Relaxed structures from a DFT study of these cases:
- TiCl4 adsorbed on a full inhibitor layer of aniline (bound by aniline + OH* → C6H6N* + H2O; 2.7 per nm²) on amorphous TiO2 with 4.1 OH per nm²
- the reaction O-H* + TiCl4 → O-TiCl3* + HCl at a full inhibitor layer of aniline (bound by aniline + OH* → C6H6N* + H2O; 2.7 per nm²) on amorphous TiO2 with 4.1 OH per nm²
- the reaction [C6H6N]* + TiCl4 → Cl* + [C6H6N]TiCl3 at a full inhibitor layer of aniline (bound by aniline + OH* → C6H6N* + H2O; 2.7 per nm²) on amorphous TiO2 with 4.1 OH per nm²
- TiCl4 adsorbed on a full inhibitor layer of aniline (bound by aniline + OH* → C6H6N* + H2O; 2.7 per nm²), less one molecule per cell, on amorphous TiO2 with 4.1 OH per nm²
- the reaction O-H* + TiCl4 → O-TiCl3* + HCl at a full inhibitor layer of aniline (bound by aniline + OH* → C6H6N* + H2O; 2.7 per nm²), less one molecule per cell, on amorphous TiO2 with 4.1 OH per nm²
- the reaction [C6H6N]* + TiCl4 → Cl* + [C6H6N]TiCl3 at a full inhibitor layer of aniline (bound by aniline + OH* → C6H6N* + H2O; 2.7 per nm²), less one molecule per cell, on amorphous TiO2 with 4.1 OH per nm²

They can include metastable forms and reference structures, such as a clean host or a free molecule. Learned potentials proposed many of the starting structures, and made any amorphous part.

A slab (C24H26N4O71Ti36), relaxed in r2SCAN+rVV10 with the first 47 atoms held:
161
Lattice="13 0 0 -6.5 11.2583 0 0 0 30" pbc="T T F"
O 7.145 3.862 6
O -3.152 5.491 6.403
O 4.19 3.112 6.476
O 3.922 0.177 6.751
Ti 8.773 4.061 6.781
O -2.293 8.465 6.923
O 9.6 2.466 7.042
Ti 5.65 3.967 7.07
Ti -2.344 6.75 7.475
Ti 3.905 1.723 7.724
O 5.365 5.664 7.66
Ti -2.189 10.043 7.885
O -0.652 6.258 7.987
Ti 9.406 1.253 8.396
O 8.118 4.448 8.43
O 4.618 8.38 8.356
O 4.009 11.092 8.418
O 5.609 2.754 8.466
O 7.615 0.843 8.588
O 2.293 1.978 8.579
O -0.467 9.516 8.633
O -3.709 9.711 8.83
Ti 5.281 6.845 9.042
O 4.681 0.531 9.054
O -3.212 6.684 9.059
O 7.301 7.459 9.077
O 1.489 4.777 9.332
O 6.505 10.214 9.357
Ti 4.756 9.804 9.48
Ti 6.247 1.338 9.596
Ti 8.244 5.801 9.605
Ti 0.101 5.889 9.558
Ti -5.105 9.102 9.731
O 9.809 2.031 9.945
O 3.756 6.204 9.909
Ti 1.299 1.832 10.098
Ti 0.307 9.35 10.187
O 2.165 9.78 10.227
O -0.526 1.768 10.281
O 6.402 5.481 10.282
O 0.693 7.411 10.531
Ti 2.87 4.807 10.566
O -1.097 5.112 10.661
O 4.293 3.589 10.766
O 5.373 8.192 10.752
O -0.17 11.157 10.923
O 1.778 0.325 10.963
O 6.792 2.58 11.062
Ti 10.988 1.42 11.196
O 8.903 5.045 11.16
O 1.808 3.086 11.333
O -1.362 8.973 11.318
O 4.396 10.722 11.277
Ti 5.808 4.254 11.438
O -4.381 8.715 11.41
Ti -2.454 4.951 11.837
Ti 2.662 10.154 11.959
O 10.706 3.05 12.139
O 1.96 5.52 12.1
O 8.784 0.738 12.157
Ti 1.53 7.308 12.287
O 3.139 8.139 12.341
Ti -2.853 8.574 12.326
O 4.69 5.601 12.354
Ti 5.068 7.514 12.368
O -2.417 6.762 12.541
O 0.949 9.352 12.453
Ti 2.143 0.079 12.73
Ti 7.46 1.867 12.679
Ti -0.747 10.405 12.659
O -2.711 10.582 12.73
O 6.812 6.986 12.986
O 11.942 1.191 13.114
Ti 1.843 3.396 13.2
O 6.313 3.883 13.309
O 6.263 0.764 13.456
O 2.11 1.648 13.575
O 5.446 8.936 13.551
O -5.588 10.304 13.565
O -2.269 4.725 13.789
Ti -1.486 2.992 13.88
O 0.221 3.703 13.923
O 0.56 6.926 13.884
Ti 5.437 10.807 13.947
H 0.313 5.994 14.002
Ti 7.303 8.325 14.045
O 3.479 10.483 14.021
O 8.38 2.642 14.114
O -3.777 8.178 14.058
O -1.123 9.254 14.075
O 3.227 3.998 14.215
Ti 4.736 4.954 14.171
Ti -2.918 6.429 14.423
O 4.25 6.671 14.625
H 7.131 0.396 14.893
Ti 7.468 4.195 15.026
O 8.528 5.625 15.012
Ti -0.336 8.231 15.341
O 10.758 2.395 15.397
O 7.886 0.366 15.517
O -1.576 6.804 15.495
O 1.396 8.881 15.548
O 5.874 4.778 15.637
Ti 2.72 10.07 15.643
H 0.467 2.217 15.655
O 6.731 7.931 15.732
Ti 9.031 1.91 15.829
N 5.907 11.011 15.766
Ti 4.993 7.477 16.097
H 5.56 10.135 16.17
O 4.049 8.993 16.36
C 0.85 1.601 16.452
O 8.098 3.225 16.531
H -3.408 8.496 16.518
C 0.365 0.3 16.618
H 2.274 7.192 17.003
N 9.742 0.377 17.081
N -0.835 8.841 17.119
H 10.754 0.387 17.179
H 2.175 3.12 17.166
C 1.816 2.107 17.307
C -3.153 8.236 17.538
H -0.037 9.208 17.635
N 4.731 6.46 17.702
C -5.636 10.784 17.677
C 2.309 6.476 17.818
H 7.01 9.766 17.802
H 7.201 0.76 17.907
H 5.533 5.919 18.011
H 0.178 6.366 18
H 7.879 7.568 18.008
C -1.84 8.441 17.989
C 2.318 1.325 18.343
C 3.553 6.022 18.289
C 2.637 11.136 18.266
C 1.131 6.014 18.383
C -4.123 7.741 18.396
C 1.837 0.033 18.523
C 7.794 0.139 18.566
H 4.422 10.125 18.909
H 3.077 1.726 19.003
C 3.385 10.338 19.143
C 3.568 5.099 19.346
C -1.56 8.196 19.345
H -4.27 10.661 19.313
C 1.154 5.102 19.434
H 4.521 4.739 19.72
C -3.832 7.486 19.731
H -0.548 8.341 19.704
C 0.725 10.875 19.721
H 0.23 4.742 19.867
C 2.382 4.653 19.911
H -0.315 11.087 19.939
C -2.546 7.732 20.202
C 2.806 9.821 20.29
H 8.404 7.104 20.397
C 1.472 10.082 20.584
H 2.417 3.941 20.727
H 3.398 9.2 20.951
H -2.3 7.54 21.24
H 1.02 9.673 21.479

A slab (C24Cl4H26N4O71Ti37), relaxed in r2SCAN+rVV10 with the first 47 atoms held:
166
Lattice="13 0 0 -6.5 11.2583 0 0 0 30" pbc="T T F"
O 7.145 3.862 6
O -3.152 5.491 6.403
O 4.19 3.112 6.476
O 3.922 0.177 6.751
Ti 8.773 4.061 6.781
O -2.293 8.465 6.923
O 9.6 2.466 7.042
Ti 5.65 3.967 7.07
Ti -2.344 6.75 7.475
Ti 3.905 1.723 7.724
O 5.365 5.664 7.66
Ti -2.189 10.043 7.885
O -0.652 6.258 7.987
Ti 9.406 1.253 8.396
O 8.118 4.448 8.43
O 4.618 8.38 8.356
O 4.009 11.092 8.418
O 5.609 2.754 8.466
O 7.615 0.843 8.588
O 2.293 1.978 8.579
O -0.467 9.516 8.633
O -3.709 9.711 8.83
Ti 5.281 6.845 9.042
O 4.681 0.531 9.054
O -3.212 6.684 9.059
O 7.301 7.459 9.077
O 1.489 4.777 9.332
O 6.505 10.214 9.357
Ti 4.756 9.804 9.48
Ti 6.247 1.338 9.596
Ti 8.244 5.801 9.605
Ti 0.101 5.889 9.558
Ti -5.105 9.102 9.731
O 9.809 2.031 9.945
O 3.756 6.204 9.909
Ti 1.299 1.832 10.098
Ti 0.307 9.35 10.187
O 2.165 9.78 10.227
O -0.526 1.768 10.281
O 6.402 5.481 10.282
O 0.693 7.411 10.531
Ti 2.87 4.807 10.566
O -1.097 5.112 10.661
O 4.293 3.589 10.766
O 5.373 8.192 10.752
O -0.17 11.157 10.923
O 1.778 0.325 10.963
O 6.791 2.581 11.12
Ti 10.991 1.408 11.204
O 8.899 5.034 11.154
O 1.802 3.092 11.333
O -1.327 8.954 11.332
O 4.384 10.722 11.253
O -4.45 8.711 11.425
Ti 5.802 4.258 11.451
Ti -2.449 4.923 11.825
Ti 2.676 10.09 11.928
O 1.947 5.523 12.097
O 10.679 3.028 12.163
Ti -2.869 8.554 12.245
O 8.841 0.667 12.261
O 4.641 5.618 12.328
Ti 1.517 7.313 12.286
O 3.137 8.156 12.349
Ti 5.081 7.546 12.368
O 0.959 9.33 12.432
O -2.42 6.756 12.47
Ti 2.216 0.106 12.73
Ti 7.503 1.807 12.703
Ti -0.721 10.388 12.719
O -2.674 10.51 12.74
O 6.811 6.97 12.895
O 11.918 1.171 13.156
Ti 1.874 3.413 13.21
O 6.215 3.951 13.4
O 5.532 9.035 13.392
O 6.286 0.758 13.483
O 2.274 1.685 13.545
O -5.52 10.376 13.576
O -2.146 4.769 13.759
Ti -1.473 2.976 13.889
O 0.257 3.634 13.939
H 0.221 6.01 13.913
O 0.518 6.933 13.859
Ti 7.363 8.363 13.875
O -3.707 8.197 13.985
O 8.318 2.653 14.148
Ti 4.722 5.048 14.127
Ti 5.508 10.819 14.065
O 3.212 4.119 14.245
O -0.922 9.412 14.251
Ti -2.888 6.454 14.361
O 3.669 10.449 14.391
O 4.33 6.83 14.587
Ti 7.431 4.263 15.048
O 8.596 5.595 14.95
H 7.19 0.24 15.068
O 10.703 2.485 15.399
Ti -0.242 8.228 15.438
O -1.622 6.915 15.478
O 6.814 7.918 15.502
O 1.549 8.833 15.515
O 7.952 0.282 15.674
O 5.879 5.169 15.67
H 2.318 6.43 15.834
Ti 8.994 1.92 15.874
N 6.13 10.996 15.875
H 0.037 5.462 15.992
Ti 2.849 9.957 15.954
Ti 5.263 7.132 16.132
C 0.867 0.295 16.267
H 0.128 2.309 16.326
H 5.97 10.102 16.347
C 1.002 1.675 16.421
H -4.617 9.657 16.404
O 7.97 3.305 16.495
C -4.512 10.734 16.461
O 4.3 8.752 16.628
C 3.228 0.041 16.717
C 2.244 2.232 16.701
C 1.986 5.953 16.747
C 3.364 1.422 16.823
H 2.333 3.305 16.808
C 0.703 5.431 16.842
H -2.413 10.648 16.823
H 11.005 0.484 16.885
N 9.99 0.426 17.03
H 4.337 1.862 17.014
N -0.717 8.881 17.179
H -0.097 9.663 17.38
H -2.395 6.813 17.541
C 2.863 5.838 17.829
N 4.169 6.38 17.779
C 0.258 4.822 18.01
C 9.594 1.216 18.114
H -0.757 4.449 18.068
H 7.584 0.448 18.213
H 11.502 2.2 18.266
Cl 6.612 7.528 18.294
C -1.478 8.602 18.306
H 4.77 5.859 18.41
C -2.335 7.493 18.377
Cl 2.166 9.2 18.509
C 8.273 1.187 18.596
C 10.478 2.191 18.625
Ti 4.36 8.428 18.636
C 2.432 5.167 18.981
C 1.138 4.677 19.074
Cl 5.393 10.331 19.219
C -1.406 9.459 19.418
H -0.737 10.314 19.382
C 7.854 2.111 19.541
H 9.233 6.419 19.535
C -3.099 7.272 19.512
C 10.045 3.105 19.567
H 3.113 5.059 19.816
H 6.831 2.078 19.897
C 8.728 3.076 20.022
H 10.733 3.849 19.951
H 0.823 4.176 19.982
C -2.172 9.226 20.547
C -3.031 8.133 20.602
Cl 4.059 7.57 20.682
H 8.391 3.8 20.753
H -2.1 9.904 21.389
H -3.642 7.959 21.478

A slab (C18ClH20N3O71Ti36), relaxed in r2SCAN+rVV10 with the first 47 atoms held:
149
Lattice="13 0 0 -6.5 11.2583 0 0 0 30" pbc="T T F"
O 7.145 3.862 6
O -3.152 5.491 6.403
O 4.19 3.112 6.476
O 3.922 0.177 6.751
Ti 8.773 4.061 6.781
O -2.293 8.465 6.923
O 9.6 2.466 7.042
Ti 5.65 3.967 7.07
Ti -2.344 6.75 7.475
Ti 3.905 1.723 7.724
O 5.365 5.664 7.66
Ti -2.189 10.043 7.885
O -0.652 6.258 7.987
Ti 9.406 1.253 8.396
O 8.118 4.448 8.43
O 4.618 8.38 8.356
O 4.009 11.092 8.418
O 5.609 2.754 8.466
O 7.615 0.843 8.588
O 2.293 1.978 8.579
O -0.467 9.516 8.633
O -3.709 9.711 8.83
Ti 5.281 6.845 9.042
O 4.681 0.531 9.054
O -3.212 6.684 9.059
O 7.301 7.459 9.077
O 1.489 4.777 9.332
O 6.505 10.214 9.357
Ti 4.756 9.804 9.48
Ti 6.247 1.338 9.596
Ti 8.244 5.801 9.605
Ti 0.101 5.889 9.558
Ti -5.105 9.102 9.731
O 9.809 2.031 9.945
O 3.756 6.204 9.909
Ti 1.299 1.832 10.098
Ti 0.307 9.35 10.187
O 2.165 9.78 10.227
O -0.526 1.768 10.281
O 6.402 5.481 10.282
O 0.693 7.411 10.531
Ti 2.87 4.807 10.566
O -1.097 5.112 10.661
O 4.293 3.589 10.766
O 5.373 8.192 10.752
O -0.17 11.157 10.923
O 1.778 0.325 10.963
O 6.789 2.585 11.068
Ti 10.989 1.419 11.196
O 8.905 5.046 11.159
O 1.808 3.088 11.329
O -1.359 8.967 11.331
O 4.395 10.722 11.275
Ti 5.806 4.256 11.443
O -4.394 8.7 11.409
Ti -2.452 4.946 11.839
Ti 2.662 10.152 11.961
O 10.704 3.046 12.144
O 1.96 5.512 12.104
O 8.788 0.733 12.165
Ti 1.529 7.309 12.287
O 3.142 8.13 12.344
Ti -2.865 8.564 12.317
O 4.683 5.604 12.367
Ti 5.069 7.516 12.36
O -2.415 6.757 12.543
O 0.955 9.346 12.451
Ti 2.152 0.084 12.731
Ti 7.459 1.862 12.681
Ti -0.748 10.395 12.673
O -2.713 10.558 12.739
O 6.812 6.976 12.986
O 11.946 1.19 13.111
Ti 1.851 3.41 13.196
O 6.298 3.883 13.324
O 6.26 0.766 13.454
O 5.46 8.943 13.513
O 2.141 1.66 13.56
O -5.58 10.312 13.565
O -2.253 4.724 13.791
Ti -1.482 2.986 13.883
O 0.231 3.685 13.93
O 0.559 6.935 13.88
Ti 5.442 10.803 13.939
H 0.297 6.006 13.993
Ti 7.301 8.324 14.03
O 3.488 10.46 14.024
O 8.371 2.643 14.118
O -3.775 8.172 14.053
O -1.075 9.297 14.122
O 3.228 4.007 14.23
Ti 4.743 4.95 14.178
Ti -2.911 6.425 14.427
O 4.259 6.673 14.678
H 7.144 0.362 14.882
O 8.539 5.606 15.017
Ti 7.463 4.192 15.052
O 10.755 2.381 15.393
Ti -0.317 8.233 15.376
O 7.904 0.332 15.499
O -1.567 6.81 15.488
H 0.573 2.129 15.601
O 5.872 4.817 15.65
O 1.43 8.845 15.594
O 6.71 7.931 15.711
Ti 2.745 10.039 15.651
Ti 9.028 1.89 15.823
N 5.911 10.982 15.758
Ti 5.016 7.424 16.149
H 5.549 10.107 16.154
O 4.111 8.956 16.346
C 0.923 1.519 16.418
O 8.092 3.199 16.535
H -3.4 8.466 16.508
C 0.379 0.246 16.612
N 9.751 0.349 17.07
H 2.33 2.98 17.088
N -0.838 8.838 17.14
H 10.763 0.371 17.173
C 1.912 1.995 17.263
C -3.156 8.209 17.531
H -0.052 9.219 17.662
C -5.666 10.732 17.693
H 6.933 9.735 17.842
H 7.205 0.738 17.886
H 7.882 7.495 17.979
C -1.853 8.434 18
Cl 4.844 6.493 18.173
C 2.37 1.218 18.322
C 2.647 11.133 18.268
C -4.13 7.698 18.375
C -4.677 11.216 18.535
C 7.803 0.139 18.561
H 4.438 10.151 18.938
H 3.146 1.595 18.977
C 3.4 10.367 19.166
H -4.32 10.589 19.344
C -1.587 8.204 19.36
C -3.851 7.453 19.715
H -0.583 8.371 19.733
C 0.738 10.908 19.732
H -0.302 11.124 19.947
C -2.577 7.728 20.205
C 2.826 9.885 20.331
H 8.382 7.054 20.368
C 1.492 10.151 20.62
H 3.426 9.294 21.013
H -2.345 7.546 21.248
H 1.045 9.774 21.532

A slab (C18Cl4H21N3O72Ti37), relaxed in r2SCAN+rVV10 with the first 47 atoms held:
155
Lattice="13 0 0 -6.5 11.2583 0 0 0 27.5" pbc="T T F"
O 7.145 3.862 6
O -3.152 5.491 6.403
O 4.19 3.112 6.476
O 3.922 0.177 6.751
Ti 8.773 4.061 6.781
O -2.293 8.465 6.923
O 9.6 2.466 7.042
Ti 5.65 3.967 7.069
Ti -2.344 6.75 7.476
Ti 3.905 1.723 7.724
O 5.365 5.664 7.66
Ti -2.189 10.043 7.885
O -0.652 6.258 7.987
Ti 9.406 1.253 8.396
O 8.118 4.448 8.43
O 4.618 8.38 8.356
O 4.009 11.092 8.418
O 5.609 2.754 8.466
O 7.615 0.843 8.588
O 2.293 1.978 8.579
O -0.467 9.516 8.633
O -3.709 9.711 8.83
Ti 5.281 6.845 9.042
O 4.681 0.531 9.054
O -3.212 6.684 9.059
O 7.301 7.459 9.077
O 1.489 4.777 9.332
O 6.505 10.214 9.357
Ti 4.756 9.804 9.48
Ti 6.247 1.338 9.596
Ti 8.244 5.801 9.605
Ti 0.101 5.889 9.558
Ti -5.105 9.102 9.731
O 9.809 2.031 9.945
O 3.756 6.204 9.909
Ti 1.299 1.832 10.098
Ti 0.307 9.35 10.187
O 2.165 9.78 10.227
O -0.526 1.768 10.281
O 6.402 5.481 10.282
O 0.693 7.411 10.531
Ti 2.87 4.807 10.566
O -1.097 5.112 10.661
O 4.293 3.589 10.766
O 5.373 8.192 10.752
O -0.17 11.157 10.923
O 1.778 0.325 10.963
O 6.794 2.571 11.107
Ti 10.987 1.42 11.196
O 8.906 5.058 11.168
O 1.813 3.083 11.332
O -1.377 8.971 11.284
O 4.394 10.726 11.275
Ti 5.81 4.237 11.422
O -4.353 8.723 11.409
Ti -2.448 4.967 11.846
Ti 2.657 10.155 11.967
O 10.694 3.056 12.143
O 1.938 5.517 12.093
O 8.803 0.759 12.174
O 4.643 5.589 12.315
Ti 1.512 7.303 12.291
O 3.12 8.137 12.303
Ti -2.816 8.578 12.345
Ti 5.04 7.512 12.353
O 0.936 9.361 12.448
O -2.402 6.759 12.566
Ti -0.743 10.433 12.642
Ti 2.137 0.068 12.726
Ti 7.509 1.883 12.747
O -2.699 10.624 12.71
O 6.761 6.932 13.014
O 11.932 1.192 13.11
Ti 1.811 3.381 13.2
O 6.259 3.9 13.332
O 6.314 0.742 13.488
O 5.44 8.927 13.507
O 2.076 1.637 13.583
O -5.585 10.278 13.551
O -2.26 4.723 13.806
Ti -1.516 2.981 13.875
O 0.19 3.68 13.923
O 0.541 6.917 13.888
Ti 5.431 10.788 13.906
H 0.289 5.987 14.005
Ti 7.272 8.297 14.045
O -1.216 9.168 13.956
O 3.465 10.439 13.96
Ti 4.627 5.026 14.121
O -3.822 8.12 14.067
O 8.344 2.669 14.222
O 3.176 3.991 14.232
Ti -2.929 6.42 14.456
O 4.075 6.711 14.549
Ti 7.33 4.254 14.942
H 7.195 0.477 14.957
O 8.569 5.514 15.086
Ti -0.378 8.282 15.3
O 10.671 2.335 15.367
O 1.36 8.935 15.444
H 0.704 1.932 15.492
O -1.615 6.852 15.538
O 7.934 0.394 15.592
O 5.837 5.115 15.554
Ti 2.757 10.027 15.605
O 6.68 7.909 15.716
N 5.827 10.929 15.733
Ti 9.058 1.901 16.042
Ti 4.962 7.329 16.065
H 5.494 10.031 16.101
O 4.015 8.878 16.291
H -3.427 8.801 16.362
C 0.575 1.605 16.513
O 7.475 3.077 16.484
H 2.172 6.749 16.502
C -0.104 0.407 16.759
O 9.753 0.241 16.903
N -0.859 9.102 16.98
H 10.598 0.307 17.372
H 1.632 3.265 17.353
C -3.221 8.752 17.424
H -0.04 6.247 17.5
C 2.103 6.393 17.525
H -0.04 9.474 17.453
C 1.109 2.337 17.558
N 4.52 6.47 17.713
Cl 4.813 3.043 17.918
C -1.907 8.944 17.875
H 7.749 8.382 17.952
C 0.865 6.109 18.083
C 6.283 11.208 18.084
Cl 9.609 2.873 18.176
Ti 6.988 3.021 18.274
H 5.283 6.072 18.257
C 3.281 6.194 18.266
C -4.248 8.536 18.329
H 5.788 10.261 18.282
C 0.988 1.884 18.87
C 0.328 0.688 19.125
Cl 7.087 1.076 19.308
C -1.667 8.954 19.259
C 0.765 5.626 19.385
Cl 7.207 4.866 19.475
C 3.172 5.692 19.573
H -0.655 9.105 19.618
H 1.415 2.46 19.68
C -3.998 8.524 19.697
H -0.205 5.404 19.81
H 0.243 0.318 20.139
C 1.928 5.415 20.119
H 4.076 5.52 20.148
C -2.703 8.746 20.155
H -4.804 8.35 20.399
H 1.869 5.031 21.131
H -2.494 8.747 21.218

A slab (C18Cl4H21N3O72Ti37), relaxed in r2SCAN+rVV10 with the first 47 atoms held:
155
Lattice="13 0 0 -6.5 11.2583 0 0 0 27.5" pbc="T T F"
O 7.145 3.862 6
O -3.152 5.491 6.403
O 4.19 3.112 6.476
O 3.922 0.177 6.751
Ti 8.773 4.061 6.781
O -2.293 8.465 6.923
O 9.6 2.466 7.042
Ti 5.65 3.967 7.069
Ti -2.344 6.75 7.476
Ti 3.905 1.723 7.724
O 5.365 5.664 7.66
Ti -2.189 10.043 7.885
O -0.652 6.258 7.987
Ti 9.406 1.253 8.396
O 8.118 4.448 8.43
O 4.618 8.38 8.356
O 4.009 11.092 8.418
O 5.609 2.754 8.466
O 7.615 0.843 8.588
O 2.293 1.978 8.579
O -0.467 9.516 8.633
O -3.709 9.711 8.83
Ti 5.281 6.845 9.042
O 4.681 0.531 9.054
O -3.212 6.684 9.059
O 7.301 7.459 9.077
O 1.489 4.777 9.332
O 6.505 10.214 9.357
Ti 4.756 9.804 9.48
Ti 6.247 1.338 9.596
Ti 8.244 5.801 9.605
Ti 0.101 5.889 9.558
Ti -5.105 9.102 9.731
O 9.809 2.031 9.945
O 3.756 6.204 9.909
Ti 1.299 1.832 10.098
Ti 0.307 9.35 10.187
O 2.165 9.78 10.227
O -0.526 1.768 10.281
O 6.402 5.481 10.282
O 0.693 7.411 10.531
Ti 2.87 4.807 10.566
O -1.097 5.112 10.661
O 4.293 3.589 10.766
O 5.373 8.192 10.752
O -0.17 11.157 10.923
O 1.778 0.325 10.963
O 6.791 2.567 11.099
Ti 10.988 1.422 11.197
O 8.91 5.054 11.166
O 1.809 3.085 11.332
O -1.379 8.977 11.274
O 4.387 10.734 11.272
Ti 5.812 4.24 11.427
O -4.362 8.735 11.41
Ti -2.446 4.964 11.847
Ti 2.655 10.158 11.968
O 1.945 5.518 12.095
O 8.785 0.759 12.182
O 10.693 3.054 12.154
O 4.659 5.586 12.322
Ti 1.513 7.302 12.291
O 3.119 8.141 12.315
Ti -2.822 8.584 12.336
Ti 5.044 7.511 12.359
O 0.932 9.362 12.445
O -2.404 6.765 12.551
Ti -0.748 10.434 12.63
Ti 2.135 0.067 12.727
Ti 7.484 1.884 12.746
O -2.7 10.625 12.707
O 6.768 6.946 13
O 11.943 1.191 13.115
Ti 1.824 3.385 13.2
O 6.289 3.891 13.324
O 6.288 0.746 13.481
O 5.443 8.936 13.512
O 2.089 1.637 13.578
O -5.582 10.286 13.574
O -2.236 4.735 13.809
Ti -1.503 2.986 13.882
O 0.208 3.678 13.935
O 0.529 6.905 13.879
O -1.22 9.16 13.947
Ti 5.442 10.795 13.924
H 0.279 5.973 13.994
O 3.472 10.453 13.964
Ti 4.671 4.995 14.131
O -3.817 8.144 14.052
Ti 7.271 8.295 14.052
O 8.319 2.634 14.248
O 3.198 3.988 14.224
Ti -2.921 6.444 14.435
O 4.136 6.698 14.549
H 7.176 0.47 14.946
Ti 7.385 4.242 14.982
O 8.546 5.576 15.004
Ti -0.371 8.287 15.284
O 10.673 2.338 15.362
O 1.386 8.912 15.396
H 0.827 1.851 15.513
O 7.91 0.392 15.588
O 5.843 4.989 15.585
O -1.637 6.885 15.553
Ti 2.741 10.035 15.594
O 6.669 7.895 15.716
N 5.813 10.94 15.761
Ti 9.051 1.897 16.029
Ti 4.938 7.358 16.082
H 5.462 10.054 16.14
H -3.312 9.066 16.176
O 4 8.893 16.321
H 2.127 6.651 16.412
C 0.576 1.608 16.535
O 7.823 3.254 16.596
C -0.179 0.459 16.79
O 9.698 0.226 16.927
N -0.779 9.177 16.946
C -3.181 9.156 17.247
H 10.533 0.279 17.417
H 1.623 3.278 17.371
H -0.111 6.24 17.408
C 2.035 6.349 17.452
H 0.063 9.44 17.45
C 1.037 2.39 17.581
N 4.449 6.4 17.664
H 7.73 9.123 17.658
C -1.886 9.25 17.773
C 0.785 6.117 18.008
C 12.564 0.097 18.124
C -4.28 9.208 18.088
H 5.197 5.956 18.189
C 3.201 6.161 18.215
Cl 9.877 2.743 18.287
Cl 7.859 5.917 18.306
H 5.531 10.431 18.336
Cl 5.585 3.146 18.503
Ti 7.716 3.749 18.515
C 0.757 2.041 18.9
C 0.027 0.89 19.165
C -1.731 9.419 19.159
C 0.662 5.695 19.329
C 3.068 5.712 19.538
C -4.121 9.362 19.461
H -0.732 9.494 19.574
H 1.12 2.661 19.71
H -0.317 5.514 19.754
C -2.839 9.474 19.989
C 1.813 5.489 20.083
H 3.961 5.549 20.131
H -4.986 9.4 20.111
H -0.18 0.599 20.188
Cl 7.999 3.495 20.708
H 1.735 5.15 21.11
H -2.699 9.6 21.056

A slab (C18Cl4H21N3O72Ti37), relaxed in r2SCAN+rVV10 with the first 47 atoms held:
155
Lattice="13 0 0 -6.5 11.2583 0 0 0 27.5" pbc="T T F"
O 7.145 3.862 6
O -3.152 5.491 6.403
O 4.19 3.112 6.476
O 3.922 0.177 6.751
Ti 8.773 4.061 6.781
O -2.293 8.465 6.923
O 9.6 2.466 7.042
Ti 5.65 3.967 7.069
Ti -2.344 6.75 7.476
Ti 3.905 1.723 7.724
O 5.365 5.664 7.66
Ti -2.189 10.043 7.885
O -0.652 6.258 7.987
Ti 9.406 1.253 8.396
O 8.118 4.448 8.43
O 4.618 8.38 8.356
O 4.009 11.092 8.418
O 5.609 2.754 8.466
O 7.615 0.843 8.588
O 2.293 1.978 8.579
O -0.467 9.516 8.633
O -3.709 9.711 8.83
Ti 5.281 6.845 9.042
O 4.681 0.531 9.054
O -3.212 6.684 9.059
O 7.301 7.459 9.077
O 1.489 4.777 9.332
O 6.505 10.214 9.357
Ti 4.756 9.804 9.48
Ti 6.247 1.338 9.596
Ti 8.244 5.801 9.605
Ti 0.101 5.889 9.558
Ti -5.105 9.102 9.731
O 9.809 2.031 9.945
O 3.756 6.204 9.909
Ti 1.299 1.832 10.098
Ti 0.307 9.35 10.187
O 2.165 9.78 10.227
O -0.526 1.768 10.281
O 6.402 5.481 10.282
O 0.693 7.411 10.531
Ti 2.87 4.807 10.566
O -1.097 5.112 10.661
O 4.293 3.589 10.766
O 5.373 8.192 10.752
O -0.17 11.157 10.923
O 1.778 0.325 10.963
O 6.793 2.57 11.108
Ti 10.987 1.419 11.196
O 8.907 5.055 11.167
O 1.812 3.085 11.33
O -1.379 8.971 11.276
O 4.392 10.727 11.272
Ti 5.81 4.238 11.424
O -4.352 8.732 11.411
Ti -2.448 4.965 11.847
Ti 2.658 10.15 11.967
O 10.696 3.055 12.145
O 1.939 5.519 12.093
O 8.803 0.758 12.175
O 4.643 5.59 12.314
Ti 1.509 7.303 12.293
O 3.118 8.139 12.304
Ti -2.812 8.578 12.345
Ti 5.04 7.513 12.354
O 0.934 9.361 12.445
O -2.406 6.757 12.565
Ti -0.745 10.436 12.638
Ti 2.137 0.065 12.725
Ti 7.51 1.88 12.747
O -2.696 10.629 12.708
O 6.759 6.933 13.014
O 11.936 1.189 13.112
Ti 1.813 3.382 13.198
O 6.258 3.902 13.331
O 6.312 0.74 13.488
O 5.44 8.931 13.506
O 2.082 1.637 13.576
O -5.584 10.28 13.561
O -2.254 4.724 13.808
Ti -1.513 2.98 13.876
O 0.194 3.678 13.925
O 0.535 6.914 13.886
O -1.225 9.154 13.94
Ti 5.434 10.79 13.916
H 0.283 5.983 14.004
Ti 7.27 8.297 14.048
O 3.467 10.443 13.962
Ti 4.628 5.027 14.122
O -3.826 8.119 14.065
O 8.341 2.667 14.222
O 3.177 3.992 14.231
Ti -2.933 6.42 14.456
O 4.079 6.715 14.546
Ti 7.327 4.252 14.943
H 7.185 0.477 14.959
O 8.567 5.514 15.084
Ti -0.383 8.287 15.295
O 10.67 2.33 15.363
O 1.36 8.935 15.426
H 0.775 1.878 15.478
O -1.626 6.862 15.543
O 7.928 0.393 15.591
O 5.833 5.104 15.557
Ti 2.747 10.034 15.602
O 6.674 7.906 15.716
N 5.823 10.931 15.747
Ti 9.056 1.903 16.04
Ti 4.951 7.341 16.067
H 5.478 10.042 16.125
H -3.41 8.846 16.307
O 4.006 8.886 16.299
H 2.176 6.689 16.443
C 0.59 1.601 16.505
O 7.475 3.076 16.486
C -0.128 0.43 16.768
O 9.74 0.248 16.906
N -0.852 9.144 16.96
H 1.65 3.269 17.324
H 10.581 0.319 17.383
H -0.054 6.225 17.421
C -3.228 8.871 17.374
H -0.029 9.505 17.434
C 1.095 2.363 17.543
C 2.089 6.376 17.479
N 4.501 6.466 17.705
C -1.92 9.063 17.84
Cl 4.827 3.053 17.949
H 7.722 8.588 17.881
C 0.841 6.116 18.026
C 12.693 0.029 18.104
Cl 9.625 2.894 18.162
C 3.254 6.209 18.249
Ti 7.007 3.047 18.282
H 5.256 6.074 18.264
C -4.279 8.745 18.269
H 5.674 10.356 18.318
C 0.903 1.969 18.866
C 0.207 0.798 19.138
C -1.708 9.163 19.225
C 0.718 5.684 19.344
Cl 7.121 1.124 19.356
Cl 7.233 4.916 19.443
C 3.121 5.755 19.571
C -4.059 8.828 19.64
H -0.7 9.316 19.595
H 1.305 2.571 19.67
H -0.26 5.48 19.76
C 1.868 5.502 20.106
C -2.768 9.047 20.11
H 0.067 0.473 20.162
H 4.015 5.606 20.168
H -4.885 8.729 20.334
H 1.79 5.156 21.13
H -2.582 9.122 21.175
